Relaxed structures from a DFT study of Nb on Si's site at the Frank partial of vacancy type in Si (Fd-3m)

They can include metastable forms and reference structures, such as a clean host or a free molecule. Learned potentials proposed many of the starting structures, and made any amorphous part.

The defect in the perfect supercell (NbSi575, net moment 1 μB), relaxed in r2SCAN:
576
Lattice="20.0042 -18.8602 0 20.0042 18.8602 0 0 0 15.3993" pbc="T T T"
Si 20.004 -16.503 -0.001
Si 22.226 -15.719 0.001
Si 15.558 -13.359 -0.001
Si 22.225 -13.362 0.002
Si 17.781 -12.574 0
Si 24.447 -12.578 0.003
Si 11.114 -10.216 -0.001
Si 17.781 -10.217 0.001
Si 24.444 -10.22 0.004
Si 13.336 -9.431 -0.001
Si 20.004 -9.431 0.001
Si 26.666 -9.436 0.008
Si 13.336 -7.073 0
Si 20.002 -7.074 0.001
Si 26.634 -7.077 0.025
Si 8.892 -6.287 -0.001
Si 15.558 -6.288 0.001
Si 22.223 -6.288 0.003
Si 28.846 -6.292 0.033
Si 8.892 -3.93 0
Si 15.559 -3.931 0.001
Si 22.226 -3.93 0.002
Si 28.886 -3.934 -0.001
Si 4.446 -3.145 -0.001
Si 11.114 -3.145 0
Si 17.782 -3.146 0.001
Si 24.448 -3.144 0.002
Si 31.103 -3.131 0.015
Si 4.445 -0.788 -0.001
Si 11.114 -0.788 0.001
Si 17.782 -0.789 0.001
Si 24.449 -0.786 0
Si 31.111 -0.774 0.004
Si 0.002 -0.001 -0.001
Si 6.668 -0.003 0.001
Si 13.337 -0.003 0.001
Si 20.005 -0.002 0.001
Si 26.672 0 -0.001
Si 6.667 2.353 0.002
Si 13.337 2.354 0.002
Si 20.005 2.356 0.001
Si 26.672 2.358 -0.001
Si 8.89 3.137 0.003
Si 15.56 3.137 0.002
Si 22.227 3.142 0
Si 8.888 5.493 0.004
Si 15.561 5.493 0.004
Si 22.227 5.5 0
Si 11.112 6.277 0.006
Si 17.782 6.283 0.001
Si 24.45 6.286 -0.001
Si 11.111 8.632 0.012
Si 17.783 8.641 0.001
Si 24.451 8.644 -0.001
Si 13.348 9.379 0.031
Si 20.006 9.429 -0.001
Si 26.673 9.431 -0.002
Si 26.674 11.788 -0.002
Si 15.587 12.577 -0.001
Si 13.402 11.72 0.123
Si 18.892 -15.718 1.924
Si 18.891 -13.361 1.925
Si 25.56 -13.362 1.928
Si 14.447 -12.573 1.924
Si 21.113 -12.576 1.927
Si 14.447 -10.216 1.924
Si 21.112 -10.219 1.927
Si 27.78 -10.221 1.931
Si 10.002 -9.43 1.923
Si 16.67 -9.431 1.925
Si 23.334 -9.433 1.929
Si 10.004 -7.073 1.923
Si 16.669 -7.074 1.926
Si 23.319 -7.075 1.935
Si 29.997 -7.08 1.934
Si 12.225 -6.288 1.924
Si 18.891 -6.289 1.927
Si 25.535 -6.288 1.944
Si 5.557 -3.93 1.923
Si 12.225 -3.931 1.925
Si 18.893 -3.932 1.926
Si 25.556 -3.93 1.928
Si 32.232 -3.934 1.922
Si 7.78 -3.145 1.925
Si 14.448 -3.145 1.926
Si 21.115 -3.145 1.926
Si 27.78 -3.144 1.925
Si 34.452 -3.144 1.921
Si 1.113 -0.787 1.924
Si 7.78 -0.788 1.925
Si 14.448 -0.788 1.926
Si 21.116 -0.787 1.926
Si 27.781 -0.785 1.925
Si 34.451 -0.786 1.921
Si 3.335 -0.001 1.925
Si 10.003 -0.004 1.927
Si 16.671 -0.004 1.926
Si 23.338 -0.001 1.925
Si 30.001 0.011 1.928
Si 36.675 -0.001 1.922
Si 3.334 2.356 1.925
Si 10.002 2.352 1.928
Si 16.672 2.353 1.927
Si 23.338 2.357 1.924
Si 30.004 2.366 1.925
Si 36.674 2.357 1.923
Si 5.556 3.141 1.926
Si 12.225 3.136 1.929
Si 18.893 3.141 1.926
Si 25.561 3.143 1.924
Si 32.229 3.145 1.922
Si 12.226 5.492 1.931
Si 18.894 5.498 1.926
Si 25.561 5.501 1.923
Si 32.229 5.502 1.923
Si 7.778 6.282 1.929
Si 14.455 6.258 1.94
Si 21.116 6.285 1.924
Si 27.783 6.288 1.923
Si 14.458 8.606 1.949
Si 21.117 8.643 1.924
Si 27.784 8.645 1.923
Si 9.999 9.424 1.933
Si 16.671 9.425 1.926
Si 23.339 9.429 1.923
Si 16.687 11.785 1.927
Si 23.341 11.787 1.923
Si 18.906 12.573 1.927
Si 25.563 12.573 1.923
Si 18.895 14.93 1.922
Si 21.117 15.716 1.923
Si 32.219 -6.292 1.958
Si 20.004 -16.504 3.849
Si 22.227 -15.718 3.85
Si 15.558 -13.36 3.849
Si 17.78 -12.575 3.85
Si 11.114 -10.216 3.848
Si 13.336 -9.43 3.849
Si 13.335 -7.073 3.85
Si 8.893 -6.287 3.848
Si 8.892 -3.93 3.849
Si 28.894 -3.931 3.849
Si 35.564 -3.931 3.845
Si 4.447 -3.144 3.849
Si 31.117 -3.143 3.844
Si 4.447 -0.787 3.849
Si 31.116 -0.784 3.846
Si 37.786 -0.787 3.847
Si 0 -0.001 3.848
Si 26.67 0.001 3.85
Si 33.34 0 3.845
Si 26.671 2.358 3.849
Si 33.34 2.358 3.847
Si 22.227 3.142 3.849
Si 28.892 3.149 3.849
Si 35.562 3.143 3.848
Si 22.228 5.499 3.849
Si 28.894 5.505 3.849
Si 24.45 6.286 3.848
Si 31.117 6.288 3.848
Si 24.451 8.644 3.848
Si 20.007 9.428 3.85
Si 26.673 9.432 3.847
Si 26.676 11.788 3.846
Si 15.558 12.572 3.844
Si 22.234 12.573 3.849
Si 22.229 14.93 3.848
Si 17.782 15.716 3.846
Si 22.226 -13.361 3.851
Si 24.449 -12.576 3.852
Si 17.78 -10.217 3.851
Si 24.447 -10.218 3.853
Si 20.002 -9.432 3.852
Si 26.67 -9.432 3.855
Si 19.996 -7.075 3.855
Si 26.666 -7.074 3.856
Si 15.557 -6.288 3.85
Si 22.215 -6.288 3.858
Si 28.89 -6.289 3.856
Si 15.559 -3.931 3.851
Si 22.224 -3.93 3.852
Si 11.114 -3.145 3.85
Si 17.782 -3.146 3.851
Si 24.447 -3.143 3.853
Si 11.114 -0.789 3.851
Si 17.782 -0.79 3.851
Si 24.448 -0.786 3.851
Si 6.669 -0.002 3.85
Si 13.337 -0.004 3.852
Si 20.004 -0.002 3.85
Si 6.668 2.355 3.851
Si 13.338 2.352 3.854
Si 20.005 2.355 3.85
Si 8.891 3.14 3.852
Si 15.563 3.13 3.857
Si 8.891 5.497 3.853
Si 15.566 5.484 3.862
Si 11.114 6.282 3.854
Si 17.784 6.283 3.852
Si 11.113 8.639 3.856
Si 17.784 8.642 3.85
Si 13.336 9.422 3.857
Si 13.334 11.781 3.867
Si 20.014 11.785 3.85
Si 18.893 -15.718 5.774
Si 18.892 -13.36 5.774
Si 25.561 -13.361 5.777
Si 14.447 -12.574 5.774
Si 21.115 -12.575 5.776
Si 14.447 -10.216 5.774
Si 21.114 -10.218 5.776
Si 27.783 -10.218 5.779
Si 10.002 -9.43 5.773
Si 16.669 -9.431 5.775
Si 23.337 -9.431 5.778
Si 10.003 -7.073 5.774
Si 16.666 -7.074 5.776
Si 23.334 -7.074 5.778
Si 30.004 -7.074 5.78
Si 12.225 -6.288 5.775
Si 18.886 -6.288 5.778
Si 25.557 -6.288 5.78
Si 32.226 -6.285 5.775
Si 5.559 -3.929 5.773
Si 12.225 -3.931 5.775
Si 18.892 -3.931 5.776
Si 25.56 -3.93 5.776
Si 32.228 -3.928 5.769
Si 7.782 -3.144 5.774
Si 14.448 -3.146 5.776
Si 21.113 -3.144 5.776
Si 27.784 -3.144 5.775
Si 34.452 -3.143 5.769
Si 1.113 -0.786 5.773
Si 7.781 -0.787 5.775
Si 14.449 -0.789 5.777
Si 21.115 -0.787 5.776
Si 27.783 -0.786 5.773
Si 34.452 -0.785 5.77
Si 3.335 -0.001 5.774
Si 10.004 -0.002 5.776
Si 16.673 -0.008 5.777
Si 23.336 0 5.775
Si 30.005 0.003 5.769
Si 36.675 0 5.772
Si 16.675 2.347 5.779
Si 3.335 2.357 5.775
Si 10.003 2.355 5.777
Si 23.337 2.358 5.774
Si 30.005 2.361 5.771
Si 36.674 2.357 5.772
Si 5.557 3.142 5.776
Si 12.226 3.14 5.778
Si 18.895 3.14 5.776
Si 25.559 3.145 5.773
Si 32.228 3.145 5.771
Si 12.226 5.497 5.779
Si 18.896 5.498 5.776
Si 25.561 5.502 5.773
Si 32.228 5.502 5.773
Si 7.78 6.285 5.778
Si 14.449 6.281 5.779
Si 21.118 6.284 5.774
Si 27.781 6.293 5.771
Si 14.449 8.64 5.782
Si 21.119 8.641 5.774
Si 27.783 8.648 5.772
Si 10.002 9.428 5.78
Si 16.672 9.428 5.775
Si 23.341 9.429 5.773
Si 16.674 11.786 5.768
Si 23.349 11.786 5.77
Si 18.897 12.573 5.771
Si 25.568 12.574 5.772
Si 18.895 14.93 5.771
Si 21.118 15.716 5.772
Si 20.005 -16.503 7.698
Si 22.228 -15.717 7.7
Si 15.558 -13.359 7.698
Si 22.227 -13.36 7.7
Si 17.781 -12.574 7.699
Si 24.45 -12.574 7.702
Si 11.113 -10.215 7.698
Si 17.781 -10.217 7.7
Si 24.449 -10.217 7.702
Si 13.336 -9.43 7.699
Si 20.003 -9.431 7.701
Si 26.672 -9.431 7.704
Si 13.335 -7.073 7.7
Si 20 -7.074 7.7
Si 26.67 -7.073 7.704
Si 8.893 -6.287 7.699
Si 15.557 -6.288 7.702
Si 22.221 -6.287 7.7
Si 28.894 -6.288 7.705
Si 8.892 -3.93 7.699
Si 15.559 -3.931 7.701
Si 22.225 -3.93 7.7
Si 28.896 -3.929 7.7
Si 35.566 -3.928 7.693
Si 4.449 -3.143 7.698
Si 11.114 -3.145 7.7
Si 17.782 -3.147 7.702
Si 24.448 -3.143 7.7
Si 31.117 -3.138 7.693
Si 4.448 -0.786 7.698
Si 11.115 -0.788 7.701
Si 17.783 -0.791 7.703
Si 24.448 -0.786 7.699
Si 31.116 -0.78 7.693
Si 37.788 -0.785 7.696
Si 0.002 0 7.697
Si 6.67 -0.001 7.7
Si 13.337 -0.003 7.701
Si 20.004 -0.002 7.701
Si 26.67 0.002 7.697
Si 33.34 0.002 7.694
Si 6.669 2.357 7.7
Si 13.337 2.354 7.702
Si 20.005 2.356 7.701
Si 26.671 2.359 7.697
Si 33.34 2.36 7.696
Si 8.892 3.142 7.702
Si 15.562 3.135 7.7
Si 22.227 3.142 7.7
Si 35.563 3.144 7.697
Si 28.89 3.154 7.691
Si 8.892 5.5 7.703
Si 15.563 5.491 7.699
Si 22.228 5.5 7.7
Si 28.893 5.509 7.694
Si 11.115 6.285 7.703
Si 17.784 6.284 7.7
Si 24.45 6.287 7.699
Si 31.117 6.289 7.697
Si 11.115 8.643 7.704
Si 17.784 8.642 7.699
Si 24.451 8.644 7.699
Si 13.337 9.43 7.705
Si 20.008 9.428 7.698
Si 26.673 9.431 7.699
Si 13.34 11.79 7.682
Si 20.022 11.786 7.687
Si 26.675 11.788 7.699
Si 15.565 12.575 7.693
Si 22.24 12.573 7.692
Si 22.231 14.931 7.696
Si 17.785 15.717 7.696
Si 18.894 -15.716 9.623
Si 18.893 -13.359 9.624
Si 25.562 -13.36 9.626
Si 14.448 -12.571 9.623
Si 21.115 -12.574 9.625
Si 14.447 -10.215 9.624
Si 21.115 -10.217 9.626
Si 27.784 -10.217 9.629
Si 10.002 -9.43 9.624
Si 16.67 -9.43 9.625
Si 23.337 -9.432 9.627
Si 10.003 -7.073 9.624
Si 16.669 -7.073 9.626
Si 23.329 -7.074 9.624
Si 30.011 -7.075 9.627
Si 12.225 -6.288 9.625
Si 18.892 -6.289 9.627
Si 25.549 -6.286 9.622
Si 32.23 -6.277 9.591
Si 5.558 -3.93 9.623
Si 12.225 -3.93 9.625
Si 18.893 -3.932 9.626
Si 25.559 -3.928 9.624
Si 32.232 -3.919 9.615
Si 7.78 -3.145 9.624
Si 14.448 -3.145 9.626
Si 21.115 -3.145 9.626
Si 27.782 -3.141 9.624
Si 34.455 -3.139 9.617
Si 1.115 -0.785 9.622
Si 7.78 -0.787 9.625
Si 14.448 -0.788 9.626
Si 21.116 -0.787 9.626
Si 27.782 -0.782 9.621
Si 34.454 -0.782 9.619
Si 3.337 0 9.623
Si 10.003 -0.002 9.625
Si 16.671 -0.003 9.626
Si 23.338 -0.001 9.625
Si 29.997 0.025 9.605
Si 36.677 0.002 9.621
Si 3.336 2.358 9.624
Si 10.003 2.355 9.626
Si 16.672 2.353 9.627
Si 23.339 2.357 9.625
Si 30.001 2.376 9.614
Si 36.675 2.359 9.622
Si 5.558 3.143 9.625
Si 12.225 3.14 9.627
Si 18.894 3.141 9.626
Si 25.561 3.144 9.623
Si 32.229 3.148 9.62
Si 12.226 5.497 9.628
Si 18.894 5.499 9.625
Si 25.561 5.501 9.624
Si 32.229 5.504 9.622
Si 7.78 6.285 9.628
Si 14.452 6.273 9.623
Si 21.117 6.286 9.624
Si 27.783 6.288 9.623
Si 14.454 8.628 9.623
Si 21.117 8.643 9.623
Si 27.784 8.645 9.623
Si 10.002 9.429 9.628
Si 16.674 9.43 9.624
Si 23.34 9.43 9.623
Si 16.708 11.789 9.601
Si 23.342 11.787 9.622
Si 18.921 12.575 9.61
Si 25.564 12.573 9.623
Si 18.901 14.932 9.618
Si 21.121 15.718 9.621
Si 13.419 11.748 11.428
Si 20.006 -16.501 11.548
Si 22.228 -15.717 11.549
Si 15.559 -13.356 11.547
Si 22.227 -13.359 11.55
Si 17.782 -12.572 11.549
Si 11.114 -10.216 11.548
Si 17.782 -10.216 11.55
Si 13.336 -9.431 11.549
Si 13.336 -7.073 11.55
Si 26.658 -7.071 11.545
Si 8.892 -6.287 11.549
Si 28.878 -6.278 11.534
Si 8.892 -3.93 11.549
Si 28.895 -3.92 11.549
Si 35.573 -3.924 11.537
Si 4.447 -3.144 11.548
Si 31.105 -3.096 11.515
Si 4.446 -0.787 11.549
Si 24.45 -0.786 11.549
Si 37.791 -0.782 11.545
Si 31.108 -0.749 11.524
Si 0.004 0.002 11.546
Si 6.669 -0.002 11.549
Si 26.672 0.001 11.548
Si 33.342 0.008 11.542
Si 26.672 2.358 11.548
Si 33.342 2.364 11.545
Si 22.227 3.142 11.549
Si 28.894 3.146 11.547
Si 35.565 3.148 11.546
Si 22.228 5.5 11.549
Si 28.894 5.503 11.548
Si 17.783 6.284 11.55
Si 24.45 6.286 11.549
Si 31.118 6.287 11.548
Si 17.784 8.642 11.549
Si 24.451 8.644 11.548
Si 20.006 9.429 11.548
Si 26.673 9.431 11.548
Si 20.011 11.787 11.546
Si 26.674 11.788 11.548
Si 15.608 12.578 11.519
Si 22.232 12.573 11.547
Si 22.228 14.93 11.547
Si 17.788 15.72 11.543
Si 24.449 -12.575 11.551
Si 24.45 -10.216 11.552
Si 20.004 -9.431 11.551
Si 26.673 -9.432 11.555
Si 20.003 -7.074 11.551
Si 15.558 -6.288 11.55
Si 22.224 -6.288 11.552
Si 15.559 -3.931 11.55
Si 22.226 -3.93 11.551
Si 11.114 -3.145 11.55
Si 17.782 -3.146 11.551
Si 24.449 -3.144 11.55
Si 11.114 -0.788 11.55
Si 17.783 -0.789 11.551
Si 13.337 -0.002 11.551
Si 20.005 -0.002 11.55
Si 6.668 2.355 11.55
Si 13.337 2.355 11.552
Si 20.005 2.356 11.55
Si 8.891 3.14 11.551
Si 15.56 3.139 11.552
Si 8.89 5.497 11.552
Si 15.561 5.495 11.552
Si 11.113 6.285 11.553
Si 11.108 8.643 11.554
Si 13.341 9.402 11.551
Si 18.899 -15.709 13.473
Si 18.896 -13.354 13.474
Si 25.551 -13.373 13.477
Si 14.447 -12.573 13.473
Si 21.118 -12.572 13.475
Si 14.447 -10.216 13.474
Si 21.116 -10.215 13.476
Si 27.764 -10.246 13.483
Si 10.002 -9.43 13.473
Si 16.67 -9.431 13.475
Si 23.338 -9.43 13.477
Si 10.003 -7.073 13.474
Si 16.669 -7.074 13.475
Si 23.336 -7.073 13.476
Si 29.857 -7.131 13.493
Si 12.225 -6.288 13.474
Si 18.891 -6.288 13.476
Si 25.558 -6.287 13.48
Nb 32.225 -6.284 13.476
Si 5.558 -3.93 13.473
Si 12.225 -3.931 13.475
Si 18.893 -3.931 13.476
Si 25.559 -3.93 13.475
Si 32.233 -3.769 13.454
Si 7.78 -3.144 13.474
Si 14.448 -3.145 13.475
Si 21.115 -3.145 13.476
Si 27.781 -3.142 13.474
Si 34.483 -3.108 13.463
Si 1.111 -0.789 13.472
Si 7.78 -0.787 13.475
Si 14.448 -0.788 13.476
Si 21.116 -0.787 13.475
Si 27.783 -0.784 13.473
Si 34.472 -0.758 13.466
Si 3.333 -0.005 13.474
Si 10.003 -0.002 13.475
Si 16.671 -0.004 13.476
Si 23.338 -0.001 13.475
Si 30.005 0.003 13.469
Si 36.691 0.019 13.47
Si 3.33 2.351 13.474
Si 10.003 2.355 13.476
Si 16.672 2.353 13.476
Si 23.339 2.357 13.474
Si 30.006 2.36 13.472
Si 36.682 2.371 13.472
Si 5.552 3.133 13.476
Si 12.225 3.141 13.477
Si 18.893 3.141 13.475
Si 25.561 3.144 13.473
Si 32.229 3.144 13.472
Si 12.225 5.499 13.478
Si 18.894 5.499 13.475
Si 25.561 5.501 13.473
Si 32.229 5.502 13.473
Si 7.767 6.264 13.479
Si 14.45 6.281 13.478
Si 21.116 6.285 13.474
Si 27.783 6.288 13.473
Si 14.453 8.638 13.484
Si 21.117 8.643 13.474
Si 27.784 8.645 13.473
Si 9.979 9.387 13.486
Si 16.673 9.427 13.474
Si 23.339 9.429 13.473
Si 16.677 11.783 13.465
Si 23.342 11.787 13.473
Si 18.897 12.571 13.471
Si 25.563 12.573 13.473
Si 18.893 14.929 13.471
Si 21.115 15.715 13.472
Si 35.561 -3.925 15.395
Si 37.788 -0.785 15.396
Si 33.341 -0.001 15.394
Si 33.34 2.357 15.396
Si 28.894 3.146 15.397
Si 35.563 3.144 15.397
Si 28.895 5.503 15.397
Si 31.118 6.287 15.397
Si 20.009 11.786 15.396
Si 22.23 12.572 15.397
Si 22.228 14.93 15.397
Si 17.782 15.716 15.396
